Relaxed crystal structures

Cs2Zn3TeS3 (Cc), relaxed in r2SCAN+rVV10:
{"group": "Ia", "cell": {"a": 14.336, "b": 5.952, "c": 11.593, "beta": 89.39}, "sites": [["Cs", "4a", 0, 0.7635, 0.12], ["Cs", "4a", -0.0014, 0.2246, 0.88], ["Zn", "4a", 0.2655, 0.522, 0.9977], ["Zn", "4a", 0.2647, 0.97, 0.2356], ["Zn", "4a", 0.2643, 0.4816, 0.2815], ["Te", "4a", 0.1598, 0.2561, 0.1266], ["S", "4a", 0.1755, 0.7424, 0.8729], ["S", "4a", 0.3558, 0.2985, 0.8652], ["S", "4a", 0.3552, 0.703, 0.1396]]}

Cs2Be3TeS3 (Cc), relaxed in r2SCAN+rVV10:
{"group": "Ia", "cell": {"a": 14.318, "b": 5.504, "c": 10.842, "beta": 89.68}, "sites": [["Cs", "4a", 0, 0.7608, 0.122], ["Cs", "4a", 0.0001, 0.2298, 0.8786], ["Be", "4a", 0.266, 0.5228, 0.9945], ["Be", "4a", 0.2662, 0.9633, 0.2453], ["Be", "4a", 0.2662, 0.4886, 0.2748], ["Te", "4a", 0.1694, 0.2527, 0.1263], ["S", "4a", 0.1888, 0.7462, 0.8733], ["S", "4a", 0.3443, 0.2973, 0.8645], ["S", "4a", 0.3432, 0.7039, 0.1397]]}

Rb2Zn3TeS3 (Cc), relaxed in r2SCAN+rVV10:
{"group": "Ia", "cell": {"a": 13.9, "b": 5.876, "c": 11.372, "beta": 89.24}, "sites": [["Rb", "4a", 0, 0.7619, 0.12], ["Rb", "4a", 0.9973, 0.2215, 0.879], ["Zn", "4a", 0.2657, 0.5212, 0.9977], ["Zn", "4a", 0.2647, 0.97, 0.2344], ["Zn", "4a", 0.2648, 0.4796, 0.2816], ["Te", "4a", 0.1536, 0.2536, 0.1255], ["S", "4a", 0.1715, 0.7449, 0.8736], ["S", "4a", 0.362, 0.2982, 0.8652], ["S", "4a", 0.3605, 0.7036, 0.1384]]}

Cs2Zn3TeS3 (C2/m), relaxed in r2SCAN+rVV10:
{"group": "C2/m", "cell": {"a": 11.468, "b": 11.741, "c": 7.957, "beta": 113.44}, "sites": [["Cs", "2c", 0, 0, 0.5], ["Cs", "2d", 0, 0.5, 0.5], ["Cs", "4f", 0.25, 0.25, 0.5], ["Zn", "4g", 0, 0.3622, 0], ["Zn", "8j", 0.2325, 0.1281, 0.0145], ["Te", "4i", 0.1577, 0, 0.2075], ["S", "4i", 0.3287, 0, 0.8375], ["S", "8j", 0.0845, 0.2607, 0.8194]]}

Cs2Zn3TeS3 (C2), relaxed in r2SCAN+rVV10:
{"group": "I2", "cell": {"a": 5.874, "b": 11.773, "c": 14.37, "beta": 89.71}, "sites": [["Cs", "4c", 0.7701, 0.12, 0.7359], ["Cs", "4c", 0.2343, 0.8774, 0.7525], ["Zn", "2b", 0.5, 0.9818, 0], ["Zn", "2b", 0.5, 0.2905, 0], ["Zn", "2b", 0.5, 0.7225, 0], ["Zn", "2a", 0, 0.2493, 0], ["Zn", "2a", 0, 0.5075, 0], ["Zn", "2a", 0, 0.7701, 0], ["Te", "4c", 0.2758, 0.1299, 0.8968], ["S", "4c", 0.7227, 0.8577, 0.9089], ["S", "4c", 0.2219, 0.6346, 0.9098], ["S", "4c", 0.7793, 0.3783, 0.9096]]}
